Relaxed structures from a DFT study of Cl substituting for Al at the metastable form of the coincidence interface of Al3Sc(111) with N-terminated wurtzite AlN(000-1)

They can include metastable forms and reference structures, such as a clean host or a free molecule. Learned potentials proposed many of the starting structures, and made any amorphous part.

A periodic cell (Al132ClN52Sc27), relaxed in r2SCAN with the first 42 atoms held:
212
Lattice="11.5584 0 0 -5.7792 10.0099 0 0.3894 -1.8111 26.6901" pbc="T T T"
Al 9.42 2.101 21.526
N 1.853 -0.724 21.648
N 4.977 0.054 21.647
N 8.051 0.807 21.589
N -0.331 1.564 21.59
N 5.889 3.166 21.634
N -2.583 3.933 21.593
N 0.543 4.616 21.643
N 3.635 5.432 21.63
N -1.694 6.969 21.648
N 4.478 8.525 21.636
N 2.796 2.352 21.708
N 6.724 6.248 21.71
N 1.389 7.705 21.703
Al 0.049 -0.235 22.244
Al 3.196 0.533 22.243
Al 6.301 1.373 22.24
Al -1.216 5.163 22.246
Al 1.875 5.885 22.248
Al 4.902 6.737 22.244
Al -3.457 7.501 22.243
Al -0.384 8.271 22.239
Al 8.496 -0.977 22.255
Al 0.986 2.839 22.268
Al 4.128 3.683 22.251
Al 7.207 4.435 22.262
Al 2.168 -0.406 24.785
Al 5.074 -0.422 24.788
Al 5.026 4.549 24.825
Al 2.16 4.64 24.823
Al -2.169 7.077 24.792
Al 3.672 7.075 24.819
Al 8.001 -0.41 24.886
Al 10.89 -0.394 24.856
Al 6.504 2.029 24.861
Al 0.692 2.117 24.888
Sc 3.564 2.085 24.885
Al 7.94 4.536 24.891
Al -0.761 4.61 24.861
Sc 6.538 7.043 24.883
Sc 0.753 7.132 24.888
Sc 9.395 2.08 24.975
Al 3.238 2.238 0.534
Al 4.674 4.731 0.518
Al 1.777 4.769 0.539
Al 6.109 7.225 0.535
Al 0.33 7.255 0.517
Al 1.814 9.749 0.531
Al -3.985 9.76 0.528
Al -1.112 9.751 0.531
Al 4.694 9.758 0.514
Sc 6.13 2.211 0.568
Al 9.033 2.234 0.569
Sc 0.371 2.27 0.574
Al 7.548 4.732 0.571
Al -1.106 4.77 0.572
Sc 3.234 7.249 0.571
Sc -2.579 7.26 0.572
Al 0.356 0.598 2.912
Sc 3.235 0.59 2.903
Al 6.128 0.586 2.906
Sc 9.03 0.583 2.899
Al -1.094 3.104 2.931
Al 1.796 3.103 2.918
Al 4.676 3.089 2.913
Al 7.575 3.092 2.924
Al -2.55 5.603 2.938
Sc 0.345 5.61 2.913
Al 3.232 5.597 2.922
Sc 6.113 5.591 2.912
Al -3.991 8.095 2.912
Al -1.106 8.102 2.913
Al 1.793 8.1 2.909
Al 4.686 8.09 2.909
Al 7.587 1.439 5.242
Al 1.81 1.442 5.291
Al 4.686 1.446 5.26
Al 10.471 1.438 5.277
Al 0.351 3.966 5.285
Sc 3.239 3.951 5.291
Al 6.122 3.954 5.286
Sc 9.009 3.954 5.324
Al 4.694 6.432 5.302
Al 7.563 6.446 5.297
Al -1.098 6.455 5.301
Al 1.789 6.452 5.287
Al -2.553 8.936 5.272
Al 3.254 8.932 5.252
Sc 6.129 8.938 5.255
Sc 0.343 8.952 5.265
Al 7.664 -0.207 7.523
Al 1.821 -0.185 7.625
Al 10.502 -0.193 7.624
Sc 0.363 2.338 7.629
Sc 6.184 2.287 7.563
Al 1.779 4.845 7.647
Sc 3.256 7.3 7.65
Al 4.601 -0.165 7.65
Al 3.264 2.263 7.679
Al 9.047 2.306 7.663
Al -1.098 4.814 7.694
Al 4.681 4.751 7.745
Al 7.545 4.797 7.737
Sc -2.564 7.271 7.68
Al 0.329 7.338 7.676
Al 6.139 7.327 7.681
Al 6.208 0.361 9.622
Al 0.515 0.743 9.923
Al 1.876 3.232 9.924
Sc 9.001 0.616 10.012
Al -1.082 3.159 10.047
Al 3.267 5.666 10.017
Al 4.681 8.231 10.008
Al -3.965 8.396 10.018
Al 7.664 3.127 10.066
Sc 0.329 5.655 10.109
Al 1.75 8.111 10.075
Al -1.216 8.196 10.055
Al -2.544 5.645 10.165
Sc 6.172 5.768 10.162
Cl 4.449 1.833 11.039
Sc 3.119 0.086 12.141
Sc 3.843 3.919 12.158
Sc 0.013 -0.523 12.309
Sc 6.576 1.23 12.278
Al 0.74 2.757 12.318
Al 9.39 2.241 12.443
Al 7.401 4.409 12.434
Al -1.283 4.912 12.424
Al 1.893 6.21 12.448
Al 4.699 6.72 12.445
Al -3.686 7.241 12.362
Al -0.041 8.338 12.401
Al 2.833 8.941 12.477
N 3.182 0.492 14.231
N 0.944 2.841 14.27
N 4.054 3.619 14.262
N -1.246 5.143 14.341
N -3.486 7.4 14.295
N -0.364 8.192 14.313
N 0.058 -0.251 14.397
N 6.328 1.322 14.359
N 9.418 2.068 14.395
N 7.19 4.387 14.362
N 1.838 5.944 14.373
N 4.944 6.691 14.392
N 2.735 9.026 14.44
Al 1.852 -0.785 14.829
Al 4.972 0.009 14.798
Al 2.739 2.301 14.779
Al 5.834 3.116 14.837
Al 0.529 4.642 14.849
Al -1.697 6.931 14.84
Al 8.097 0.805 14.934
Al -0.372 1.548 14.882
Al -2.588 3.866 14.882
Al 3.613 5.408 14.874
Al 6.716 6.167 14.873
Al 1.404 7.728 14.906
Al 4.503 8.482 14.915
N 1.87 -0.763 16.74
N 4.96 0.02 16.722
N 2.746 2.319 16.701
N 5.84 3.12 16.747
N 8.085 0.813 16.843
N -0.366 1.571 16.808
N -2.59 3.874 16.811
N 0.529 4.633 16.755
N 3.622 5.405 16.777
N 6.738 6.193 16.769
N -1.705 6.955 16.75
N 1.394 7.723 16.793
N 4.513 8.486 16.808
Al 8.512 -1.017 17.313
Al 0.089 -0.253 17.278
Al 3.189 0.533 17.275
Al 6.27 1.322 17.273
Al 0.996 2.85 17.288
Al 4.064 3.609 17.288
Al 7.17 4.404 17.292
Al -1.24 5.171 17.288
Al 1.848 5.925 17.307
Al 4.961 6.689 17.313
Al -3.478 7.46 17.304
Al -0.38 8.244 17.3
Al 9.421 2.09 17.354
N 8.497 -1.024 19.209
N 0.092 -0.253 19.182
N 3.186 0.548 19.191
N 6.264 1.33 19.177
N 1.017 2.853 19.189
N 4.079 3.622 19.195
N 7.171 4.433 19.193
N -1.229 5.19 19.186
N 1.85 5.928 19.208
N 4.96 6.705 19.213
N -3.478 7.471 19.209
N -0.372 8.256 19.207
N 9.42 2.094 19.342
Al 1.865 -0.744 19.745
Al 4.955 0.039 19.745
Al 7.996 0.742 19.682
Al -0.257 1.539 19.685
Al 5.856 3.135 19.742
Al -2.611 3.996 19.687
Al 3.63 5.419 19.739
Al -1.695 6.976 19.749
Al 4.506 8.5 19.741
Al 2.781 2.342 19.776
Al 0.539 4.638 19.75
Al 6.726 6.222 19.777
Al 1.391 7.706 19.772

A periodic cell (Al132ClN52Sc27), relaxed in r2SCAN with the first 42 atoms held:
212
Lattice="11.5584 0 0 -5.7792 10.0099 0 0.3894 -1.8111 26.6901" pbc="T T T"
Al 9.42 2.101 21.526
N 1.853 -0.724 21.648
N 4.977 0.054 21.647
N 8.051 0.807 21.589
N -0.331 1.564 21.59
N 5.889 3.166 21.634
N -2.583 3.933 21.593
N 0.543 4.616 21.643
N 3.635 5.432 21.63
N -1.694 6.969 21.648
N 4.478 8.525 21.636
N 2.796 2.352 21.708
N 6.724 6.248 21.71
N 1.389 7.705 21.703
Al 0.049 -0.235 22.244
Al 3.196 0.533 22.243
Al 6.301 1.373 22.24
Al -1.216 5.163 22.246
Al 1.875 5.885 22.248
Al 4.902 6.737 22.244
Al -3.457 7.501 22.243
Al -0.384 8.271 22.239
Al 8.496 -0.977 22.255
Al 0.986 2.839 22.268
Al 4.128 3.683 22.251
Al 7.207 4.435 22.262
Al 2.168 -0.406 24.785
Al 5.074 -0.422 24.788
Al 5.026 4.549 24.825
Al 2.16 4.64 24.823
Al -2.169 7.077 24.792
Al 3.672 7.075 24.819
Al 8.001 -0.41 24.886
Al 10.89 -0.394 24.856
Al 6.504 2.029 24.861
Al 0.692 2.117 24.888
Sc 3.564 2.085 24.885
Al 7.94 4.536 24.891
Al -0.761 4.61 24.861
Sc 6.538 7.043 24.883
Sc 0.753 7.132 24.888
Sc 9.395 2.08 24.975
Al 3.24 2.233 0.537
Al 4.679 4.726 0.521
Al 1.778 4.763 0.541
Al 0.333 7.249 0.523
Al 6.111 7.221 0.542
Al -1.111 9.745 0.535
Al 1.817 9.743 0.539
Al -3.984 9.754 0.533
Al 4.696 9.751 0.522
Sc 6.133 2.204 0.577
Al 9.035 2.228 0.577
Sc 0.371 2.262 0.579
Al 7.552 4.726 0.578
Al -1.103 4.763 0.577
Sc 3.236 7.244 0.579
Sc -2.576 7.254 0.583
Al 0.357 0.584 2.924
Sc 3.238 0.581 2.905
Al 6.134 0.574 2.924
Sc 9.031 0.571 2.917
Al -1.09 3.087 2.944
Al 1.799 3.09 2.92
Al 4.685 3.077 2.922
Al 7.577 3.077 2.942
Sc 0.353 5.596 2.924
Al 3.237 5.588 2.93
Sc 6.119 5.583 2.922
Al -3.99 8.085 2.923
Al -1.099 8.09 2.93
Al 1.801 8.087 2.93
Al 4.686 8.083 2.926
Al -2.544 5.587 2.95
Al 1.81 1.424 5.293
Al 4.703 1.431 5.275
Al 7.588 1.413 5.292
Al 10.472 1.417 5.3
Al 0.363 3.939 5.302
Sc 3.246 3.931 5.285
Al 6.135 3.939 5.296
Sc 9.024 3.924 5.336
Al -1.081 6.424 5.322
Al 1.792 6.429 5.314
Al 4.687 6.434 5.303
Al 7.571 6.43 5.314
Al -2.538 8.914 5.284
Sc 0.358 8.924 5.29
Al 3.243 8.932 5.309
Sc 6.135 8.927 5.281
Al 4.623 -0.239 7.581
Sc 6.204 2.272 7.643
Al 1.857 -0.198 7.662
Al 7.556 -0.245 7.695
Al 10.495 -0.227 7.658
Al 3.307 2.241 7.666
Sc 0.37 2.302 7.654
Al 9.048 2.259 7.695
Al -1.067 4.78 7.711
Al 1.833 4.763 7.701
Al 4.724 4.793 7.659
Al 7.581 4.774 7.715
Sc -2.553 7.24 7.719
Al 0.328 7.287 7.713
Sc 3.238 7.28 7.694
Al 6.134 7.301 7.69
Al 0.504 0.702 9.928
Al 4.733 3.123 9.912
Sc 9.034 0.597 10.039
Al 2.014 3.05 10.007
Al -4.054 8.347 10.028
Al -1.07 3.097 10.106
Al 7.64 3.083 10.118
Al -2.55 5.494 10.115
Sc 0.38 5.554 10.123
Al 3.289 5.607 10.061
Sc 6.158 5.708 10.133
Al 1.656 8.162 10.08
Al 4.654 8.17 10.05
Cl 4.714 0.357 10.179
Al -1.348 7.936 10.262
Sc 3.012 0.462 12.047
Sc 6.292 1.256 12.054
Sc 11.547 -0.52 12.309
Al 0.728 2.728 12.329
Sc 3.69 3.869 12.299
Al -3.476 7.266 12.334
Al 9.286 2.214 12.416
Al 7.449 4.475 12.431
Al -1.296 4.93 12.432
Al 4.702 6.665 12.431
Al 2.751 8.959 12.444
Al 1.905 6.234 12.46
Al -0.024 8.235 12.473
N 3.164 0.525 14.202
N 6.304 1.332 14.232
N 0.93 2.851 14.28
N 4.047 3.63 14.343
N 7.186 4.401 14.345
N -3.474 7.431 14.268
N 8.512 -0.976 14.405
N 0.055 -0.246 14.387
N 9.397 2.075 14.358
N -1.242 5.15 14.351
N 1.853 5.936 14.392
N 4.949 6.709 14.37
N -0.36 8.192 14.357
Al 4.957 0.032 14.75
Al 1.864 -0.76 14.811
Al 2.725 2.305 14.808
Al 5.836 3.108 14.811
Al 6.725 6.188 14.85
Al 8.053 0.816 14.865
Al -0.392 1.554 14.868
Al -2.592 3.872 14.87
Al 0.531 4.649 14.858
Al 3.623 5.425 14.901
Al -1.697 6.939 14.856
Al 1.415 7.727 14.904
Al 4.496 8.495 14.908
N 1.871 -0.754 16.728
N 4.958 0.036 16.697
N 2.735 2.321 16.719
N 5.85 3.115 16.732
N 8.069 0.818 16.799
N -0.379 1.577 16.796
N -2.591 3.877 16.8
N 0.529 4.64 16.764
N 3.63 5.42 16.794
N 6.74 6.204 16.752
N -1.712 6.959 16.758
N 1.401 7.729 16.792
N 4.509 8.494 16.798
Al 8.508 -1.003 17.302
Al 0.088 -0.245 17.267
Al 3.191 0.537 17.274
Al 6.268 1.324 17.269
Al 9.406 2.089 17.336
Al 0.985 2.854 17.29
Al 4.07 3.611 17.275
Al 7.169 4.408 17.278
Al -1.243 5.173 17.287
Al 1.849 5.934 17.312
Al 4.967 6.702 17.315
Al -3.481 7.47 17.302
Al -0.379 8.257 17.281
N 8.498 -1.015 19.201
N 0.092 -0.248 19.175
N 3.187 0.549 19.19
N 6.265 1.331 19.174
N 1.012 2.854 19.19
N 4.081 3.623 19.188
N 7.169 4.438 19.185
N -1.232 5.192 19.186
N 1.85 5.932 19.212
N 4.963 6.713 19.214
N -3.48 7.476 19.208
N -0.373 8.261 19.197
N 9.414 2.094 19.334
Al 1.864 -0.74 19.744
Al 4.955 0.04 19.744
Al 7.994 0.745 19.684
Al -0.261 1.541 19.683
Al 5.856 3.138 19.738
Al -2.613 3.997 19.684
Al 0.537 4.641 19.749
Al 3.632 5.421 19.735
Al -1.695 6.98 19.743
Al 4.506 8.506 19.739
Al 2.781 2.345 19.771
Al 6.727 6.226 19.776
Al 1.391 7.712 19.766

A periodic cell (Al132ClN52Sc27), relaxed in r2SCAN with the first 42 atoms held:
212
Lattice="11.5584 0 0 -5.7792 10.0099 0 0.3894 -1.8111 26.6901" pbc="T T T"
Al 9.42 2.101 21.526
N 1.853 -0.724 21.648
N 4.977 0.054 21.647
N 8.051 0.807 21.589
N -0.331 1.564 21.59
N 5.889 3.166 21.634
N -2.583 3.933 21.593
N 0.543 4.616 21.643
N 3.635 5.432 21.63
N -1.694 6.969 21.648
N 4.478 8.525 21.636
N 2.796 2.352 21.708
N 6.724 6.248 21.71
N 1.389 7.705 21.703
Al 0.049 -0.235 22.244
Al 3.196 0.533 22.243
Al 6.301 1.373 22.24
Al -1.216 5.163 22.246
Al 1.875 5.885 22.248
Al 4.902 6.737 22.244
Al -3.457 7.501 22.243
Al -0.384 8.271 22.239
Al 8.496 -0.977 22.255
Al 0.986 2.839 22.268
Al 4.128 3.683 22.251
Al 7.207 4.435 22.262
Al 2.168 -0.406 24.785
Al 5.074 -0.422 24.788
Al 5.026 4.549 24.825
Al 2.16 4.64 24.823
Al -2.169 7.077 24.792
Al 3.672 7.075 24.819
Al 8.001 -0.41 24.886
Al 10.89 -0.394 24.856
Al 6.504 2.029 24.861
Al 0.692 2.117 24.888
Sc 3.564 2.085 24.885
Al 7.94 4.536 24.891
Al -0.761 4.61 24.861
Sc 6.538 7.043 24.883
Sc 0.753 7.132 24.888
Sc 9.395 2.08 24.975
Al 3.255 2.218 0.532
Al 4.692 4.716 0.516
Al 1.791 4.752 0.537
Al 0.346 7.238 0.515
Al 6.125 7.21 0.536
Al -3.97 9.743 0.531
Al -1.098 9.734 0.533
Al 1.832 9.732 0.531
Al 4.709 9.741 0.516
Sc 6.148 2.193 0.571
Al 9.05 2.218 0.569
Sc 0.385 2.251 0.575
Al 7.565 4.716 0.573
Al -1.092 4.752 0.571
Sc -2.563 7.243 0.578
Sc 3.25 7.233 0.576
Al 0.383 0.567 2.916
Sc 3.266 0.558 2.909
Al 6.161 0.552 2.908
Sc 9.057 0.552 2.903
Al -1.066 3.071 2.934
Al 1.821 3.07 2.912
Al 4.709 3.058 2.908
Al 7.605 3.063 2.925
Al -2.52 5.57 2.938
Sc 0.378 5.577 2.909
Al 3.263 5.568 2.917
Sc 6.143 5.563 2.913
Al -3.964 8.066 2.916
Al -1.075 8.068 2.917
Al 1.826 8.066 2.916
Al 4.713 8.06 2.915
Al 1.828 1.402 5.271
Al 4.729 1.398 5.263
Al 7.631 1.389 5.255
Al 10.505 1.392 5.278
Al 0.396 3.92 5.284
Sc 3.283 3.901 5.267
Al 6.165 3.924 5.277
Sc 9.056 3.911 5.328
Al -1.046 6.4 5.298
Al 1.843 6.398 5.293
Al 4.727 6.398 5.309
Al 7.607 6.409 5.298
Al -2.504 8.892 5.28
Sc 0.393 8.895 5.264
Al 3.298 8.883 5.268
Sc 6.173 8.898 5.268
Al 7.692 -0.263 7.541
Sc 6.225 2.257 7.55
Al 4.674 -0.258 7.649
Al 10.539 -0.252 7.633
Al 1.87 -0.224 7.639
Al 3.312 2.196 7.636
Sc 0.39 2.282 7.628
Al 0.412 7.201 7.623
Al 9.087 2.244 7.665
Al -1.05 4.748 7.708
Al 1.875 4.717 7.666
Al 4.738 4.716 7.675
Al 7.609 4.765 7.712
Sc -2.504 7.229 7.676
Sc 3.302 7.233 7.716
Al 6.192 7.269 7.697
Al 6.269 0.408 9.619
Al 0.523 0.682 9.899
Al 4.755 2.781 9.948
Al -0.939 8.052 9.878
Sc 9.044 0.555 10.018
Al 2.042 2.991 9.991
Al 4.764 8.171 10.02
Al -3.909 8.341 10.039
Al -1.043 3.043 10.117
Al 7.7 3.068 10.069
Sc 0.447 5.457 10.075
Al 3.347 5.518 10.055
Sc 6.186 5.608 10.141
Al -2.483 5.649 10.21
Al 1.774 8.019 10.201
Cl 4.908 -0.761 12.052
Sc 2.932 0.74 12.055
Sc 6.323 1.435 12.22
Sc 0.046 -0.484 12.318
Sc 3.778 3.824 12.303
Al 9.308 2.183 12.425
Al 0.787 2.847 12.367
Al 7.473 4.39 12.445
Al -1.237 4.899 12.43
Al 1.883 6.17 12.407
Al 4.743 6.705 12.446
Al -3.791 7.158 12.356
Al 2.991 8.956 12.421
N 3.124 0.579 14.222
N -3.518 7.432 14.242
N 6.279 1.339 14.319
N 0.899 2.892 14.321
N -1.268 5.169 14.334
N 1.82 5.986 14.328
N 2.702 9.03 14.345
N 0.055 -0.228 14.389
N 9.394 2.067 14.368
N 4.036 3.656 14.361
N 7.184 4.392 14.36
N 4.934 6.698 14.388
Al 1.861 -0.741 14.825
Al 2.696 2.345 14.832
N -0.407 8.257 14.76
Al 4.912 0.043 14.858
Al 8.045 0.805 14.886
Al -0.395 1.57 14.886
Al 5.819 3.13 14.866
Al -2.593 3.872 14.887
Al 0.504 4.694 14.865
Al 3.588 5.45 14.903
Al 6.706 6.18 14.878
Al -1.718 6.969 14.873
Al 1.358 7.769 14.919
Al 4.484 8.5 14.887
N 1.863 -0.746 16.738
N 2.711 2.353 16.74
N 4.914 0.124 16.779
N 8.062 0.813 16.812
N -0.387 1.586 16.81
N 5.839 3.143 16.766
N -2.602 3.87 16.811
N 0.511 4.672 16.767
N 3.606 5.429 16.794
N 6.717 6.208 16.768
N -1.786 6.917 16.788
N 1.449 7.724 16.816
N 4.503 8.508 16.784
Al -0.401 8.264 17.102
Al 8.508 -1.004 17.324
Al 0.079 -0.238 17.269
Al 3.161 0.57 17.309
Al 6.257 1.347 17.297
Al 9.396 2.087 17.348
Al 0.966 2.881 17.296
Al 4.052 3.629 17.292
Al 7.164 4.422 17.299
Al -1.267 5.179 17.308
Al 1.84 5.951 17.335
Al 4.944 6.712 17.312
Al -3.505 7.472 17.326
N -0.382 8.265 19.146
N 8.498 -1.007 19.217
N 0.081 -0.244 19.178
N 3.163 0.562 19.216
N 6.267 1.345 19.195
N 1 2.866 19.196
N 4.073 3.633 19.201
N 7.166 4.447 19.2
N -1.238 5.19 19.202
N 1.842 5.933 19.229
N 4.952 6.719 19.214
N -3.497 7.486 19.226
N 9.409 2.098 19.343
Al 1.853 -0.734 19.749
Al 4.95 0.03 19.716
Al 7.99 0.749 19.689
Al -0.267 1.546 19.68
Al 5.851 3.144 19.742
Al -2.617 4.001 19.69
Al 3.623 5.429 19.739
Al -1.692 6.997 19.721
Al 1.365 7.722 19.742
Al 4.499 8.511 19.743
Al 2.771 2.354 19.776
Al 0.528 4.648 19.754
Al 6.718 6.234 19.779

A periodic cell (Al132ClN52Sc27), relaxed in r2SCAN with the first 42 atoms held:
212
Lattice="11.5584 0 0 -5.7792 10.0099 0 0.3894 -1.8111 26.6901" pbc="T T T"
Al 9.42 2.101 21.526
N 1.853 -0.724 21.648
N 4.977 0.054 21.647
N 8.051 0.807 21.589
N -0.331 1.564 21.59
N 5.889 3.166 21.634
N -2.583 3.933 21.593
N 0.543 4.616 21.643
N 3.635 5.432 21.63
N -1.694 6.969 21.648
N 4.478 8.525 21.636
N 2.796 2.352 21.708
N 6.724 6.248 21.71
N 1.389 7.705 21.703
Al 0.049 -0.235 22.244
Al 3.196 0.533 22.243
Al 6.301 1.373 22.24
Al -1.216 5.163 22.246
Al 1.875 5.885 22.248
Al 4.902 6.737 22.244
Al -3.457 7.501 22.243
Al -0.384 8.271 22.239
Al 8.496 -0.977 22.255
Al 0.986 2.839 22.268
Al 4.128 3.683 22.251
Al 7.207 4.435 22.262
Al 2.168 -0.406 24.785
Al 5.074 -0.422 24.788
Al 5.026 4.549 24.825
Al 2.16 4.64 24.823
Al -2.169 7.077 24.792
Al 3.672 7.075 24.819
Al 8.001 -0.41 24.886
Al 10.89 -0.394 24.856
Al 6.504 2.029 24.861
Al 0.692 2.117 24.888
Sc 3.564 2.085 24.885
Al 7.94 4.536 24.891
Al -0.761 4.61 24.861
Sc 6.538 7.043 24.883
Sc 0.753 7.132 24.888
Sc 9.395 2.08 24.975
Al 3.237 2.198 0.532
Al 1.775 4.731 0.539
Al 4.675 4.695 0.516
Al 0.33 7.22 0.517
Al 6.108 7.188 0.531
Al -3.985 9.723 0.533
Al -1.114 9.714 0.533
Al 1.814 9.712 0.533
Al 4.69 9.722 0.513
Sc 0.368 2.231 0.571
Sc 6.13 2.172 0.572
Al 9.031 2.197 0.567
Al -1.105 4.732 0.572
Al 7.547 4.695 0.569
Sc -2.579 7.221 0.575
Sc 3.232 7.212 0.573
Al 0.352 0.527 2.908
Sc 3.237 0.52 2.911
Al 6.127 0.517 2.912
Sc 9.023 0.515 2.905
Al -1.096 3.032 2.928
Al 1.794 3.032 2.908
Al 4.68 3.018 2.913
Al 7.571 3.02 2.929
Al -2.55 5.531 2.932
Sc 0.347 5.54 2.912
Al 3.231 5.527 2.912
Sc 6.112 5.522 2.905
Al -3.994 8.027 2.908
Al -1.105 8.031 2.915
Al 1.793 8.031 2.915
Al 4.678 8.021 2.91
Sc 6.126 8.844 5.25
Al 1.788 1.342 5.265
Al 4.691 1.34 5.274
Al 7.575 1.334 5.273
Al 10.46 1.334 5.27
Sc 3.232 3.84 5.276
Sc 9.019 3.846 5.317
Al 0.351 3.863 5.28
Al 6.12 3.855 5.283
Al -1.092 6.347 5.295
Al 1.796 6.349 5.289
Al 4.679 6.338 5.281
Al 7.565 6.345 5.279
Al -2.547 8.833 5.275
Sc 0.347 8.845 5.27
Al 3.24 8.841 5.274
Al 1.827 -0.311 7.632
Al 7.568 -0.346 7.624
Al 10.483 -0.321 7.625
Sc 0.348 2.21 7.588
Sc 6.16 2.163 7.609
Al 6.122 7.151 7.614
Al 4.641 -0.338 7.664
Al 3.252 2.106 7.676
Al 9.028 2.163 7.662
Al 4.672 4.628 7.65
Al -1.101 4.672 7.709
Al 1.808 4.669 7.673
Al 7.566 4.661 7.684
Sc -2.559 7.139 7.658
Al 0.346 7.16 7.656
Sc 3.26 7.173 7.672
Al 0.469 0.565 9.817
Al 6.026 0.3 9.866
Al -1.089 7.991 9.924
Al -4.082 8.069 9.872
Sc 8.983 0.495 10.014
Al 4.693 2.729 10.003
Al 1.973 2.94 10.016
Al -1.057 2.977 10.04
Sc 6.061 5.425 10.038
Al 3.236 5.494 10.023
Al 1.739 7.99 10.021
Al 7.675 2.996 10.05
Sc 0.363 5.455 10.109
Al 4.71 8.076 10.054
Al -2.598 5.513 10.175
Sc 3.197 0.719 12.01
Cl -3.533 8.388 12.142
Sc -0.041 -0.403 12.31
Sc 6.398 1.583 12.286
Sc 3.702 3.883 12.302
Al 0.007 8.467 12.344
Al 9.373 2.19 12.44
Al 0.732 2.722 12.381
Al 7.434 4.495 12.395
Al -1.254 4.871 12.423
Al 1.885 6.245 12.424
Al 4.713 6.629 12.401
Al 2.757 8.986 12.455
N 3.183 0.608 14.196
N -0.371 8.279 14.24
N 0.937 2.897 14.318
N 4.057 3.687 14.349
N 7.2 4.456 14.322
N -1.252 5.195 14.321
N 4.968 6.751 14.332
N 8.529 -0.946 14.403
N 0.069 -0.199 14.389
N 6.315 1.388 14.363
N 9.405 2.105 14.391
N 1.836 5.991 14.35
Al 4.946 0.081 14.795
Al 2.735 2.363 14.832
N -3.47 7.509 14.821
Al 1.881 -0.693 14.899
Al 8.08 0.844 14.916
Al -0.381 1.592 14.897
Al 5.841 3.193 14.871
Al -2.591 3.918 14.881
Al 0.521 4.696 14.859
Al 3.622 5.487 14.889
Al 6.746 6.247 14.905
Al -1.695 7 14.875
Al 1.395 7.782 14.878
Al 4.523 8.526 14.913
N 4.953 0.056 16.723
N 2.751 2.374 16.739
N 1.855 -0.62 16.806
N 8.082 0.841 16.832
N -0.381 1.617 16.82
N 5.85 3.153 16.768
N -2.592 3.915 16.811
N 0.536 4.669 16.762
N 3.615 5.464 16.784
N 6.679 6.177 16.809
N -1.606 6.972 16.792
N 1.405 7.769 16.77
N 4.522 8.523 16.802
Al -3.469 7.504 17.076
Al 8.52 -0.984 17.308
Al 0.085 -0.199 17.305
Al 3.194 0.594 17.318
Al 6.27 1.35 17.272
Al 0.992 2.887 17.297
Al 4.069 3.661 17.291
Al 7.167 4.437 17.32
Al -1.225 5.203 17.308
Al 1.842 5.97 17.31
Al 4.958 6.724 17.34
Al -0.36 8.281 17.319
Al 9.411 2.127 17.353
N -3.473 7.494 19.144
N 8.498 -1.004 19.206
N 0.08 -0.229 19.201
N 3.199 0.58 19.222
N 6.267 1.35 19.179
N 1.016 2.874 19.198
N 4.082 3.652 19.2
N 7.177 4.447 19.214
N -1.226 5.199 19.203
N 1.848 5.953 19.212
N 4.953 6.733 19.233
N -0.359 8.285 19.222
N 9.416 2.11 19.346
Al 1.871 -0.744 19.713
Al 7.996 0.758 19.678
Al -0.258 1.559 19.687
Al 5.859 3.155 19.741
Al -2.608 4.011 19.694
Al 3.631 5.443 19.741
Al 6.745 6.258 19.743
Al -1.712 7 19.716
Al 4.505 8.521 19.746
Al 4.96 0.059 19.751
Al 2.785 2.366 19.777
Al 0.538 4.657 19.752
Al 1.392 7.726 19.775
